Relaxed structures: R-3m Ge4As2Te7(0001) on R-3m SnSb2Te4(0001)

1 cell of Ge4As2Te7(0001) on 1 of SnSb2Te4(0001), with [2-1-10] along [1-210]; the film is strained by +4.6% and +4.6% in the plane and −4.0% along its normal. The learned potential PET-MAD placed the film on the substrate, for up to three pairs of terminations. DFT then relaxed up to 6 Å on each side of the interface, with the rest of the substrate held and the rest of the film rigid, and the same atoms of each slab alone.

The strained slab of R-3m Ge4As2Te7(0001) alone (2 As, 4 Ge and 7 Te atoms), relaxed in r2SCAN+rVV10:
13
Lattice="4.3329 0 0 -2.1665 3.7524 0 0 0 33.6" pbc="T T F"
Te -0.001 2.779 6.775
As 2.081 1.818 8.253
Te -0.017 0.238 10.046
Ge -0.123 2.959 11.696
Te 2.155 1.457 13.461
Ge -0.139 0.439 15.119
Te -0.002 2.696 16.818
Ge 2.01 1.663 18.531
Te 0.008 0.189 20.162
Ge -0.187 2.908 21.905
Te 2.15 1.47 23.513
As 4.01 0.441 25.352
Te -0.067 2.738 26.806
